Relaxed structures from a DFT study of ZnEt2 adsorbed on hydroxylated bixbyite Y2O3(111), with 3.1 bridging OH per nm²

They can include metastable forms and reference structures, such as a clean host or a free molecule. Learned potentials proposed many of the starting structures, and made any amorphous part.

A slab (C4H22O78Y48Zn), relaxed in r2SCAN+rVV10 with the first 49 atoms held:
153
Lattice="14.9658 0 0 -7.4829 12.9608 0 0 0 35" pbc="T T F"
H -1.825 3.313 5.002
H 5.525 9.718 5.001
H -3.696 12.884 5
H 0.259 6.599 5.153
H -1.896 9.438 5.152
H 1.629 9.884 5.155
O -1.912 3.443 5.949
O 5.454 9.578 5.948
O -3.539 12.895 5.947
O 0.044 6.606 6.089
O -1.782 9.615 6.089
O 1.737 9.692 6.09
O 3.625 6.319 6.573
O -3.821 6.657 6.573
O 0.195 12.936 6.573
O 10.947 0.073 6.771
O 9.253 3.142 6.771
O 2.075 3.438 6.77
O 5.58 3.372 6.772
O 7.615 6.438 6.772
O 9.425 9.44 6.77
Y -1.958 5.545 7.085
Y 3.656 8.487 7.086
Y -1.699 11.879 7.085
Y 3.739 2.058 7.239
Y 7.326 2.067 7.162
Y 11.31 2.204 7.24
Y 9.509 5.306 7.162
Y 5.612 5.577 7.162
Y 7.397 8.688 7.24
Y 1.765 5.472 7.426
Y -0.001 8.637 7.362
Y -3.624 8.691 7.426
Y 1.857 11.748 7.427
Y 0.221 2.395 7.503
Y -5.519 11.567 7.505
Y 5.295 11.95 7.504
O 1.839 0.818 7.775
O 13.335 1.179 7.775
O 7.274 10.954 7.776
O 5.481 0.798 8.087
O 11.531 4.343 8.086
O -0.264 4.528 8.118
O 5.435 7.81 8.087
O 3.69 10.464 8.118
O -3.429 10.92 8.118
O -1.657 7.545 8.301
O 1.773 7.75 8.301
O -0.12 10.617 8.302
O 7.565 2.326 9.3
O 5.704 5.247 9.307
O 9.176 5.404 9.306
O 11.03 1.931 9.471
O 3.637 2.441 9.473
O 7.776 8.587 9.483
O 2.052 5.154 9.637
O -4.03 8.612 9.647
O 1.994 12.148 9.642
O 0.229 2.147 9.732
O -5.74 11.679 9.74
O 5.497 12.075 9.74
Y 2.098 0.943 10.111
Y 13.093 1.344 10.111
Y 7.248 10.665 10.114
Y 5.617 1.338 10.186
Y 10.995 4.195 10.187
Y 5.844 7.421 10.189
Y 0.004 4.324 10.321
Y -3.735 10.79 10.329
Y 3.719 10.806 10.338
Y 7.485 4.321 10.358
Y 9.129 1.224 10.465
Y 3.978 4.431 10.472
Y 1.883 7.281 10.525
Y 9.354 7.3 10.487
Y -2.09 7.689 10.545
Y 0.222 10.95 10.54
O -0.211 6.486 10.915
O 1.957 9.509 10.897
O -1.744 9.919 10.93
O 4.021 0.022 11.009
O 12.934 3.473 11
O 5.473 9.457 11.033
O 7.187 0.072 11.175
O 11.323 6.195 11.186
O 3.96 6.692 11.195
O 5.781 3.228 11.38
O 9.273 3.403 11.383
O 7.398 6.338 11.386
O 13.189 0.866 12.345
O 1.635 1.098 12.35
O 7.596 10.971 12.363
O 9.548 0.844 12.538
O 0.279 4.113 12.519
O -4.047 10.655 12.539
O 3.432 4.266 12.576
O 9.48 7.841 12.589
O 3.725 11.1 12.586
O 1.687 7.432 12.833
O -1.828 7.806 12.841
O 0.227 10.682 12.878
Y 2.126 9.603 13.138
Y -1.753 3.159 13.204
Y -0.186 6.225 13.172
Y 5.629 9.87 13.222
Y -1.963 10.019 13.174
Y -3.869 12.897 13.217
Y 7.475 12.959 13.294
Y 3.67 6.342 13.403
Y -3.721 6.583 13.422
Y 0.091 12.952 13.436
Y 9.364 3.06 13.535
Y 5.455 3.309 13.531
Y 7.658 6.566 13.535
Y 11.295 0.176 13.582
Y 1.939 3.064 13.573
Y 9.181 9.722 13.579
O 7.348 2.218 13.896
O -2.051 5.199 13.866
O 9.406 5.268 13.916
O 5.727 5.478 13.873
O -1.945 12.16 13.866
O 4.001 8.562 14.004
O 3.804 1.963 14.093
O 11.363 2.341 14.069
O 7.266 8.668 14.088
O -0.05 2.025 14.562
O 1.801 5.206 14.648
O 5.735 11.896 14.564
O -5.703 11.977 14.564
H -0.147 8.421 14.688
O -3.895 8.727 14.695
O 1.969 12.47 14.843
H -0.277 2.06 15.495
H 1.314 10.309 15.454
H 5.845 11.712 15.501
H -5.575 12.171 15.497
H 1.854 5.388 15.592
H -3.726 8.729 15.641
Zn 3.029 8.204 15.753
C 0.051 8.597 15.754
H 1.908 12.253 15.775
H 4.183 5.857 16.036
C 1.381 9.335 15.956
H -0.815 9.157 16.136
H 0.033 7.618 16.243
H 5.957 7.673 16.182
C 4.031 6.755 16.651
C 5.416 7.284 17.05
H 1.463 9.612 17.015
H 3.492 6.399 17.537
H 6.042 6.511 17.512
H 5.34 8.104 17.772

A slab (C4H22O78Y48Zn), relaxed in r2SCAN+rVV10 with the first 49 atoms held:
153
Lattice="14.9658 0 0 -7.4829 12.9608 0 0 0 35" pbc="T T F"
H -1.825 3.313 5.002
H 5.525 9.718 5.001
H -3.696 12.884 5
H 0.259 6.599 5.153
H -1.896 9.438 5.152
H 1.629 9.884 5.155
O -1.912 3.443 5.949
O 5.454 9.578 5.948
O -3.539 12.895 5.947
O 0.044 6.606 6.089
O -1.782 9.615 6.089
O 1.737 9.692 6.09
O 3.625 6.319 6.573
O -3.821 6.657 6.573
O 0.195 12.936 6.573
O 10.947 0.073 6.771
O 9.253 3.142 6.771
O 2.075 3.438 6.77
O 5.58 3.372 6.772
O 7.615 6.438 6.772
O 9.425 9.44 6.77
Y -1.958 5.545 7.085
Y 3.656 8.487 7.086
Y -1.699 11.879 7.085
Y 3.739 2.058 7.239
Y 7.326 2.067 7.162
Y 11.31 2.204 7.24
Y 9.509 5.306 7.162
Y 5.612 5.577 7.162
Y 7.397 8.688 7.24
Y 1.765 5.472 7.426
Y -0.001 8.637 7.362
Y -3.624 8.691 7.426
Y 1.857 11.748 7.427
Y 0.221 2.395 7.503
Y -5.519 11.567 7.505
Y 5.295 11.95 7.504
O 1.839 0.818 7.775
O 13.335 1.179 7.775
O 7.274 10.954 7.776
O 5.481 0.798 8.087
O 11.531 4.343 8.086
O -0.264 4.528 8.118
O 5.435 7.81 8.087
O 3.69 10.464 8.118
O -3.429 10.92 8.118
O -1.657 7.545 8.301
O 1.773 7.75 8.301
O -0.12 10.617 8.302
O 7.565 2.326 9.3
O 5.704 5.246 9.307
O 9.176 5.404 9.306
O 11.03 1.931 9.472
O 3.637 2.44 9.473
O 7.777 8.587 9.482
O 2.052 5.154 9.638
O -4.031 8.612 9.647
O 1.994 12.149 9.642
O 0.23 2.148 9.732
O -5.74 11.68 9.74
O 5.497 12.076 9.74
Y 2.098 0.943 10.111
Y 13.093 1.344 10.111
Y 7.248 10.665 10.114
Y 5.617 1.338 10.186
Y 10.995 4.195 10.187
Y 5.844 7.421 10.188
Y 0.004 4.324 10.322
Y -3.736 10.79 10.329
Y 3.719 10.806 10.338
Y 7.485 4.321 10.358
Y 9.129 1.224 10.466
Y 3.979 4.431 10.472
Y 1.883 7.281 10.526
Y 9.354 7.299 10.487
Y -2.09 7.688 10.544
Y 0.222 10.95 10.54
O -0.211 6.486 10.916
O 1.956 9.509 10.898
O -1.744 9.918 10.929
O 4.021 0.022 11.009
O 12.934 3.473 11
O 5.474 9.456 11.032
O 7.187 0.071 11.176
O 11.323 6.195 11.186
O 3.961 6.692 11.195
O 5.781 3.227 11.38
O 9.273 3.403 11.383
O 7.399 6.338 11.386
O 13.189 0.866 12.345
O 1.635 1.098 12.349
O 7.596 10.972 12.363
O 9.548 0.844 12.54
O 0.279 4.113 12.52
O -4.047 10.655 12.539
O 3.433 4.266 12.576
O 9.48 7.841 12.589
O 3.727 11.101 12.584
O 1.688 7.433 12.833
O -1.828 7.806 12.841
O 0.225 10.68 12.877
Y 2.126 9.606 13.139
Y -1.753 3.159 13.205
Y -0.186 6.226 13.172
Y 5.63 9.871 13.221
Y -1.965 10.019 13.173
Y -3.869 12.897 13.216
Y 7.475 12.959 13.293
Y 3.671 6.342 13.402
Y -3.721 6.583 13.421
Y 0.091 12.95 13.436
Y 9.364 3.06 13.535
Y 5.455 3.309 13.532
Y 7.659 6.566 13.535
Y 11.296 0.175 13.581
Y 1.939 3.065 13.573
Y 9.18 9.723 13.579
O 7.348 2.216 13.898
O -2.051 5.199 13.867
O 9.406 5.268 13.916
O 5.727 5.478 13.873
O -1.945 12.159 13.866
O 4.002 8.564 14.004
O 3.805 1.963 14.093
O 11.363 2.34 14.07
O 7.266 8.668 14.088
O -0.05 2.025 14.562
O 1.803 5.206 14.649
O 5.735 11.896 14.564
O -5.703 11.977 14.564
H -0.157 8.414 14.684
O -3.895 8.727 14.695
O 1.972 12.451 14.837
H -0.277 2.06 15.496
H 1.29 10.294 15.459
H 5.845 11.71 15.5
H -5.575 12.171 15.496
H 1.856 5.387 15.592
H -3.726 8.729 15.641
Zn 3.03 8.204 15.751
C 0.05 8.565 15.752
H 1.913 12.23 15.769
H 4.189 5.86 16.037
C 1.371 9.318 15.956
H 0.052 7.574 16.217
H 5.962 7.676 16.175
H -0.82 9.101 16.157
C 4.037 6.76 16.65
C 5.423 7.29 17.045
H 1.452 9.589 17.017
H 3.5 6.406 17.538
H 6.05 6.519 17.508
H 5.349 8.112 17.764

A slab (C4H22O78Y48Zn), relaxed in r2SCAN+rVV10 with the first 49 atoms held:
153
Lattice="14.9658 0 0 -7.4829 12.9608 0 0 0 35" pbc="T T F"
H -1.825 3.313 5.002
H 5.525 9.718 5.001
H -3.696 12.884 5
H 0.259 6.599 5.153
H -1.896 9.438 5.152
H 1.629 9.884 5.155
O -1.912 3.443 5.949
O 5.454 9.578 5.948
O -3.539 12.895 5.947
O 0.044 6.606 6.089
O -1.782 9.615 6.089
O 1.737 9.692 6.09
O 3.625 6.319 6.573
O -3.821 6.657 6.573
O 0.195 12.936 6.573
O 10.947 0.073 6.771
O 9.253 3.142 6.771
O 2.075 3.438 6.77
O 5.58 3.372 6.772
O 7.615 6.438 6.772
O 9.425 9.44 6.77
Y -1.958 5.545 7.085
Y 3.656 8.487 7.086
Y -1.699 11.879 7.085
Y 3.739 2.058 7.239
Y 7.326 2.067 7.162
Y 11.31 2.204 7.24
Y 9.509 5.306 7.162
Y 5.612 5.577 7.162
Y 7.397 8.688 7.24
Y 1.765 5.472 7.426
Y -0.001 8.637 7.362
Y -3.624 8.691 7.426
Y 1.857 11.748 7.427
Y 0.221 2.395 7.503
Y -5.519 11.567 7.505
Y 5.295 11.95 7.504
O 1.839 0.818 7.775
O 13.335 1.179 7.775
O 7.274 10.954 7.776
O 5.481 0.798 8.087
O 11.531 4.343 8.086
O -0.264 4.528 8.118
O 5.435 7.81 8.087
O 3.69 10.464 8.118
O -3.429 10.92 8.118
O -1.657 7.545 8.301
O 1.773 7.75 8.301
O -0.12 10.617 8.302
O 7.57 2.314 9.306
O 5.703 5.243 9.308
O 9.176 5.395 9.307
O 11.027 1.926 9.477
O 3.639 2.446 9.479
O 7.78 8.583 9.481
O 2.052 5.159 9.643
O -4.037 8.607 9.642
O 1.992 12.149 9.644
O 0.23 2.149 9.732
O -5.74 11.684 9.736
O 5.499 12.075 9.736
Y 2.099 0.946 10.114
Y 13.094 1.342 10.112
Y 7.25 10.665 10.111
Y 5.615 1.343 10.189
Y 10.996 4.188 10.189
Y 5.849 7.42 10.189
Y 0.007 4.323 10.325
Y -3.742 10.791 10.324
Y 3.724 10.796 10.331
Y 7.486 4.314 10.357
Y 9.129 1.216 10.486
Y 3.976 4.44 10.485
Y 1.882 7.296 10.533
Y 9.354 7.293 10.486
Y -2.097 7.686 10.537
Y 0.215 10.943 10.531
O -0.217 6.489 10.911
O 1.958 9.523 10.914
O -1.758 9.908 10.912
O 4.023 0.023 11.009
O 12.935 3.47 11.007
O 5.487 9.454 11.024
O 7.184 0.07 11.184
O 11.325 6.188 11.185
O 3.96 6.708 11.201
O 5.783 3.233 11.393
O 9.275 3.39 11.39
O 7.397 6.325 11.388
O 13.184 0.86 12.345
O 1.641 1.11 12.353
O 7.605 10.981 12.356
O 0.281 4.124 12.53
O -4.053 10.658 12.529
O 3.757 11.096 12.548
O 9.533 0.824 12.581
O 3.433 4.293 12.589
O 9.495 7.833 12.583
O 1.677 7.455 12.825
O 0.184 10.663 12.829
O -1.826 7.804 12.851
Y -1.757 3.156 13.215
Y -0.195 6.245 13.154
Y 2.118 9.666 13.166
Y 5.652 9.881 13.212
Y -1.98 10.012 13.157
Y -3.869 12.902 13.219
Y 14.962 0.003 13.3
Y 3.648 6.397 13.413
Y -3.726 6.576 13.424
Y 0.082 12.912 13.425
Y 9.362 3.048 13.543
Y 5.456 3.327 13.547
Y 7.654 6.558 13.534
Y 11.314 0.138 13.575
Y 1.948 3.079 13.577
Y 9.185 9.718 13.569
O 7.349 2.197 13.917
O -2.052 5.196 13.866
O 9.407 5.258 13.916
O 5.704 5.504 13.922
O -1.951 12.146 13.872
O 3.998 8.589 14.026
O 7.278 8.653 14.032
O 3.814 1.971 14.087
O 11.358 2.308 14.085
O 5.739 11.927 14.542
O -0.045 2.04 14.563
O -5.697 11.975 14.558
O 1.882 5.232 14.69
O -3.897 8.727 14.69
O 2.013 11.986 14.681
H 0.87 8.032 15.112
H 0.444 9.752 15.228
H -0.283 2.037 15.494
H 5.78 11.619 15.454
H -5.592 12.148 15.497
H 1.792 5.38 15.635
H -3.735 8.742 15.637
H 1.966 11.732 15.607
C 0.719 8.863 15.815
Zn 3.847 9.211 15.948
H 6.414 9.853 16.097
H -0.17 8.617 16.41
H 6.16 7.402 16.495
C 1.975 9.104 16.659
C 5.629 9.5 16.776
C 6.088 8.131 17.308
H 1.809 9.977 17.301
H 2.072 8.27 17.37
H 5.574 10.216 17.605
H 7.07 8.169 17.794
H 5.387 7.724 18.043

A slab (C4H22O78Y48Zn), relaxed in r2SCAN+rVV10 with the first 49 atoms held:
153
Lattice="14.9658 0 0 -7.4829 12.9608 0 0 0 35" pbc="T T F"
H -1.825 3.313 5.002
H 5.525 9.718 5.001
H -3.696 12.884 5
H 0.259 6.599 5.153
H -1.896 9.438 5.152
H 1.629 9.884 5.155
O -1.912 3.443 5.949
O 5.454 9.578 5.948
O -3.539 12.895 5.947
O 0.044 6.606 6.089
O -1.782 9.615 6.089
O 1.737 9.692 6.09
O 3.625 6.319 6.573
O -3.821 6.657 6.573
O 0.195 12.936 6.573
O 10.947 0.073 6.771
O 9.253 3.142 6.771
O 2.075 3.438 6.77
O 5.58 3.372 6.772
O 7.615 6.438 6.772
O 9.425 9.44 6.77
Y -1.958 5.545 7.085
Y 3.656 8.487 7.086
Y -1.699 11.879 7.085
Y 3.739 2.058 7.239
Y 7.326 2.067 7.162
Y 11.31 2.204 7.24
Y 9.509 5.306 7.162
Y 5.612 5.577 7.162
Y 7.397 8.688 7.24
Y 1.765 5.472 7.426
Y -0.001 8.637 7.362
Y -3.624 8.691 7.426
Y 1.857 11.748 7.427
Y 0.221 2.395 7.503
Y -5.519 11.567 7.505
Y 5.295 11.95 7.504
O 1.839 0.818 7.775
O 13.335 1.179 7.775
O 7.274 10.954 7.776
O 5.481 0.798 8.087
O 11.531 4.343 8.086
O -0.264 4.528 8.118
O 5.435 7.81 8.087
O 3.69 10.464 8.118
O -3.429 10.92 8.118
O -1.657 7.545 8.301
O 1.773 7.75 8.301
O -0.12 10.617 8.302
O 7.57 2.318 9.306
O 5.706 5.244 9.308
O 9.177 5.4 9.308
O 11.028 1.929 9.476
O 3.641 2.444 9.477
O 7.78 8.584 9.481
O 2.052 5.155 9.641
O -4.036 8.608 9.644
O 1.992 12.15 9.643
O 0.23 2.148 9.732
O -5.741 11.684 9.737
O 5.498 12.075 9.737
Y 2.1 0.946 10.113
Y 13.094 1.343 10.112
Y 7.25 10.665 10.112
Y 5.617 1.342 10.189
Y 10.997 4.192 10.189
Y 5.849 7.42 10.188
Y 0.006 4.322 10.325
Y -3.742 10.791 10.326
Y 3.722 10.797 10.331
Y 7.488 4.317 10.36
Y 9.13 1.218 10.483
Y 3.978 4.438 10.481
Y 1.882 7.289 10.525
Y 9.353 7.296 10.492
Y -2.095 7.688 10.54
Y 0.214 10.944 10.531
O -0.219 6.487 10.911
O 1.95 9.519 10.895
O -1.757 9.911 10.919
O 4.023 0.022 11.007
O 12.935 3.472 11.006
O 5.486 9.453 11.027
O 7.186 0.068 11.186
O 11.323 6.193 11.191
O 3.962 6.704 11.196
O 5.785 3.232 11.392
O 9.277 3.395 11.39
O 7.396 6.33 11.394
O 13.189 0.863 12.343
O 1.644 1.109 12.351
O 7.606 10.976 12.357
O 0.281 4.124 12.53
O -4.054 10.661 12.533
O 9.538 0.831 12.573
O 3.434 4.288 12.584
O 9.484 7.84 12.592
O 3.751 11.094 12.553
O 1.682 7.442 12.808
O -1.821 7.808 12.856
O 0.19 10.658 12.85
Y 2.11 9.644 13.148
Y -1.755 3.158 13.214
Y -0.19 6.244 13.157
Y 5.646 9.88 13.216
Y -1.98 10.017 13.165
Y -3.867 12.904 13.217
Y -0.001 0.003 13.295
Y 3.651 6.389 13.406
Y -3.726 6.58 13.427
Y 0.09 12.918 13.431
Y 9.364 3.053 13.542
Y 5.458 3.325 13.545
Y 7.651 6.569 13.543
Y 11.313 0.143 13.574
Y 1.95 3.077 13.576
Y 9.181 9.725 13.581
O 7.352 2.2 13.916
O -2.053 5.199 13.866
O 9.402 5.265 13.92
O 5.706 5.501 13.918
O -1.947 12.154 13.869
O 4.01 8.579 14.026
O 3.815 1.972 14.089
O 11.36 2.314 14.082
O 7.273 8.669 14.08
O 5.751 11.91 14.538
O -0.044 2.036 14.562
O -5.695 11.982 14.56
O 1.89 5.223 14.684
O -3.891 8.733 14.692
O 2.023 12.077 14.71
H 0.877 8.481 14.964
H -0.282 2.034 15.493
H 5.777 11.665 15.469
H -5.583 12.167 15.496
H 1.783 5.385 15.625
H -3.722 8.748 15.638
H 1.956 11.839 15.638
C 1.398 8.783 15.89
Zn 3.396 9.167 15.854
H 0.231 10.617 16.102
H 1.464 7.823 16.429
H 5.755 9.899 16.521
C 0.484 9.725 16.683
H -0.464 9.257 16.976
H 4.261 12.006 16.962
C 4.794 9.87 17.053
H 0.961 10.07 17.604
C 4.48 11.225 17.701
H 4.956 9.128 17.844
H 3.595 11.161 18.34
H 5.296 11.602 18.331
